Relaxed structures: Fm-3m Mg2Si(110) on R3m BaTiO3(11-20)

3 cells of Mg2Si(110) on 4 of BaTiO3(11-20), with [1-1-2] along [1-10-1]; the film is strained by +3.6% and +3.3% in the plane and −1.4% along its normal. The learned potential PET-MAD placed the film on the substrate, for up to three pairs of terminations. DFT then relaxed up to 6 Å on each side of the interface, with the rest of the substrate held and the rest of the film rigid, and the same atoms of each slab alone.

The interface (28 Ba, 60 Mg, 84 O, 30 Si and 28 Ti atoms), relaxed in r2SCAN+rVV10:
230
Lattice="8.0031 0 0 0.0307 11.3289 0 0 0 56" pbc="T T F"
O 1.975 4.232 7.611
O 5.977 4.232 7.611
O 1.99 9.896 7.611
O 5.992 9.896 7.611
Ba 3.998 5.642 8.643
Ba 7.999 5.642 8.643
Ba 4.013 11.307 8.643
Ba 8.014 11.307 8.643
O 3.96 2.667 8.786
O 7.962 2.667 8.786
O 3.976 8.331 8.786
O 7.977 8.331 8.786
Ti 2.004 3.031 8.866
Ti 6.006 3.031 8.866
Ti 2.02 8.695 8.866
Ti 6.021 8.695 8.866
O 1.957 1.244 10.126
O 5.959 1.244 10.126
O 1.973 6.909 10.126
O 5.974 6.909 10.126
O 1.97 4.158 10.277
O 5.972 4.158 10.277
O 1.986 9.822 10.277
O 5.987 9.822 10.277
Ti 2.058 0.079 11.584
Ti 6.06 0.079 11.584
Ba 4.006 2.823 11.64
Ba 8.008 2.823 11.64
O 3.941 5.612 11.588
O 7.942 5.612 11.588
Ti 2.073 5.744 11.584
Ti 6.075 5.744 11.584
Ba 4.021 8.488 11.64
Ba 8.023 8.488 11.64
O 3.956 11.277 11.588
O 7.958 11.277 11.588
O 1.961 1.338 13.005
O 5.963 1.338 13.005
O 1.969 4.17 13.04
O 5.971 4.17 13.04
O 1.977 7.002 13.005
O 5.978 7.002 13.005
O 1.984 9.834 13.04
O 5.986 9.834 13.04
O 3.941 2.771 14.436
O 7.943 2.771 14.436
Ti 2.047 2.886 14.436
Ti 6.048 2.886 14.436
Ba 4.014 5.661 14.436
Ba 8.016 5.661 14.436
O 3.957 8.436 14.436
O 7.958 8.436 14.436
Ti 2.062 8.551 14.436
Ti 6.064 8.551 14.436
Ba 4.03 11.325 14.436
Ba 8.031 11.325 14.436
O 1.969 4.17 15.832
O 5.971 4.17 15.832
O 1.984 9.834 15.832
O 5.986 9.834 15.832
O 1.961 1.338 15.867
O 5.963 1.338 15.867
O 1.977 7.002 15.867
O 5.978 7.002 15.867
Ti 2.039 0.054 17.263
Ti 6.041 0.054 17.263
Ba 4.007 2.829 17.263
Ba 8.008 2.829 17.263
O 3.949 5.604 17.263
O 7.95 5.604 17.263
Ti 2.054 5.718 17.263
Ti 6.056 5.718 17.263
Ba 4.022 8.493 17.263
Ba 8.024 8.493 17.263
O 3.964 11.268 17.263
O 7.966 11.268 17.263
O 1.961 1.338 18.659
O 5.963 1.338 18.659
O 1.969 4.17 18.694
O 5.971 4.17 18.694
O 1.977 7.002 18.659
O 5.978 7.002 18.659
O 1.984 9.834 18.694
O 5.986 9.834 18.694
O 3.941 2.771 20.09
O 7.943 2.771 20.09
Ti 2.047 2.886 20.09
Ti 6.048 2.886 20.09
Ba 4.014 5.661 20.09
Ba 8.016 5.661 20.09
O 3.957 8.436 20.09
O 7.958 8.436 20.09
Ti 2.062 8.551 20.09
Ti 6.064 8.551 20.09
Ba 4.03 11.325 20.09
Ba 8.031 11.325 20.09
O 1.992 4.207 21.533
O 5.988 4.207 21.539
O 2 9.881 21.497
O 6.008 9.864 21.539
O 1.961 1.37 21.578
O 5.985 1.368 21.565
O 1.995 7.04 21.597
O 5.989 7.019 21.565
Ti 5.988 5.653 22.836
Ba 0.007 2.799 22.858
Ba 3.97 2.793 22.879
Ti 2.011 5.726 22.928
Ba 0.033 8.471 22.905
Ba 3.995 8.469 22.928
Ti 1.995 11.286 22.873
O 4.014 11.29 22.912
Ti 6.013 11.318 22.858
O 3.999 5.61 22.991
O 7.993 5.612 23.001
O 8.007 11.263 22.961
O 2.01 9.801 24.268
O 6.048 1.368 24.388
O 2.018 4.189 24.425
O 5.983 4.231 24.433
O 5.968 7.006 24.398
O 1.965 1.322 24.479
O 2.02 6.962 24.485
O 5.967 9.87 24.467
Ti 5.986 2.84 25.572
Ti 1.917 2.862 25.622
Ti 6.092 8.333 25.62
Ba 3.98 11.253 25.596
O 7.956 8.471 25.707
Ba 7.952 11.276 25.718
O 4.1 2.592 25.79
O 0.027 2.767 25.802
Ba 8.018 5.652 25.759
Ti 2.011 8.643 25.835
Ba 3.98 5.655 25.888
O 3.97 8.49 25.967
O 1.889 10.154 26.862
O 2.389 3.711 27.235
O 5.961 7.317 27.25
O 5.889 3.637 27.363
Mg 4.065 2.768 27.973
Mg 4.478 8.358 28.166
Si 1.827 7.349 28.483
Si 4.688 11.269 28.672
Si 6.95 3.91 28.756
Mg 1.607 4.633 28.762
Mg 7.074 6.706 28.778
Mg 2.09 10.156 28.778
Mg 6.737 1.276 29.378
Mg 3.177 6.592 30.705
Mg 3.301 0.934 30.779
Si 3.156 3.692 30.776
Mg 0.503 8.414 30.801
Si 0.594 11.242 30.78
Mg 5.678 4.711 30.887
Si 5.784 7.53 30.889
Mg 5.817 10.198 30.852
Mg 0.672 2.7 30.972
Mg 7.15 0.858 33.026
Mg 4.484 2.749 33.036
Si 7.166 3.704 32.997
Mg 1.861 4.704 32.998
Mg 7.189 6.551 33.016
Si 1.852 7.5 32.999
Mg 1.886 10.336 33.011
Mg 4.491 8.444 33.054
Si 4.537 11.275 33.051
Mg 3.162 0.89 35.227
Mg 0.515 2.768 35.228
Si 3.175 3.716 35.229
Mg 5.84 4.667 35.227
Mg 3.193 6.544 35.228
Si 5.853 7.492 35.229
Mg 0.514 8.443 35.227
Mg 5.871 10.32 35.228
Si 0.527 11.268 35.229
Mg 7.163 0.89 37.431
Mg 4.517 2.768 37.432
Si 7.176 3.716 37.433
Mg 1.838 4.667 37.431
Mg 7.195 6.544 37.432
Si 1.851 7.492 37.433
Mg 4.516 8.443 37.431
Mg 1.869 10.32 37.432
Si 4.529 11.268 37.433
Mg 3.162 0.89 39.635
Mg 0.515 2.768 39.636
Si 3.175 3.716 39.637
Mg 5.84 4.667 39.635
Mg 3.193 6.544 39.636
Si 5.853 7.492 39.637
Mg 0.514 8.443 39.635
Mg 5.871 10.32 39.636
Si 0.527 11.268 39.637
Mg 7.163 0.89 41.839
Mg 4.517 2.768 41.84
Si 7.176 3.716 41.84
Mg 1.838 4.667 41.839
Mg 7.195 6.544 41.84
Si 1.851 7.492 41.84
Mg 4.516 8.443 41.839
Mg 1.869 10.32 41.84
Si 4.529 11.268 41.84
Mg 3.162 0.89 44.043
Mg 0.515 2.768 44.044
Si 3.175 3.716 44.044
Mg 5.84 4.667 44.043
Mg 3.193 6.544 44.044
Si 5.853 7.492 44.044
Mg 0.514 8.443 44.043
Mg 5.871 10.32 44.044
Si 0.527 11.268 44.044
Mg 7.178 0.878 46.256
Mg 4.499 2.779 46.255
Si 7.177 3.716 46.294
Mg 1.853 4.654 46.256
Mg 7.177 6.555 46.255
Si 1.851 7.492 46.294
Mg 4.531 8.431 46.256
Mg 1.852 10.331 46.255
Si 4.529 11.268 46.294
Mg 3.021 0.984 48.316
Mg 0.646 2.674 48.319
Mg 5.699 4.76 48.316
Mg 3.324 6.45 48.319
Mg 0.374 8.536 48.316
Mg 6.002 10.226 48.319
Si 3.172 3.714 48.437
Si 5.85 7.491 48.437
Si 0.524 11.267 48.437

The strained slab of Fm-3m Mg2Si(110) alone (60 Mg and 30 Si atoms), relaxed in r2SCAN+rVV10:
90
Lattice="8.0031 0 0 0.0307 11.3289 0 0 0 33.6" pbc="T T F"
Si 7.2 3.711 6.888
Si 1.874 7.487 6.888
Si 4.553 11.264 6.888
Mg 7.05 0.981 7
Mg 4.671 2.666 7
Mg 1.724 4.757 7
Mg 7.349 6.442 7
Mg 4.402 8.533 7
Mg 2.024 10.218 7
Si 3.198 3.711 9.027
Si 5.876 7.487 9.027
Si 0.551 11.264 9.027
Mg 3.204 0.87 9.08
Mg 0.515 2.776 9.08
Mg 5.882 4.646 9.08
Mg 3.193 6.553 9.08
Mg 0.557 8.422 9.08
Mg 5.871 10.329 9.08
Mg 7.177 0.894 11.277
Mg 4.545 2.754 11.278
Si 7.2 3.712 11.305
Mg 1.852 4.671 11.278
Mg 7.223 6.53 11.278
Si 1.875 7.488 11.305
Mg 4.53 8.447 11.278
Mg 1.898 10.306 11.278
Si 4.553 11.265 11.305
Mg 3.184 0.886 13.48
Mg 0.538 2.764 13.481
Si 3.197 3.712 13.482
Mg 5.862 4.662 13.48
Mg 3.216 6.54 13.481
Si 5.875 7.488 13.482
Mg 0.537 8.439 13.48
Mg 5.894 10.316 13.481
Si 0.55 11.264 13.482
Mg 7.186 0.886 15.684
Mg 4.54 2.764 15.685
Si 7.199 3.712 15.686
Mg 1.861 4.662 15.684
Mg 7.218 6.54 15.685
Si 1.874 7.488 15.686
Mg 4.539 8.439 15.684
Mg 1.892 10.316 15.685
Si 4.552 11.264 15.686
Mg 3.184 0.886 17.888
Mg 0.538 2.764 17.889
Si 3.197 3.712 17.89
Mg 5.862 4.662 17.888
Mg 3.216 6.54 17.889
Si 5.875 7.488 17.89
Mg 0.537 8.439 17.888
Mg 5.894 10.316 17.889
Si 0.55 11.264 17.89
Mg 7.186 0.886 20.092
Mg 4.54 2.764 20.093
Si 7.199 3.712 20.093
Mg 1.861 4.662 20.092
Mg 7.218 6.54 20.093
Si 1.874 7.488 20.093
Mg 4.539 8.439 20.092
Mg 1.892 10.316 20.093
Si 4.552 11.264 20.093
Mg 3.184 0.886 22.296
Mg 0.538 2.764 22.297
Si 3.197 3.712 22.297
Mg 5.862 4.662 22.296
Mg 3.216 6.54 22.297
Si 5.875 7.488 22.297
Mg 0.537 8.439 22.296
Mg 5.894 10.316 22.297
Si 0.55 11.264 22.297
Mg 7.201 0.874 24.509
Mg 4.522 2.775 24.508
Si 7.199 3.712 24.547
Mg 1.876 4.65 24.509
Mg 7.2 6.551 24.508
Si 1.874 7.488 24.547
Mg 4.554 8.426 24.509
Mg 1.875 10.327 24.508
Si 4.552 11.264 24.547
Mg 3.044 0.98 26.569
Mg 0.669 2.67 26.572
Mg 5.722 4.756 26.569
Mg 3.347 6.446 26.572
Mg 0.397 8.532 26.569
Mg 6.025 10.222 26.572
Si 3.195 3.71 26.69
Si 5.872 7.486 26.69
Si 0.547 11.263 26.69
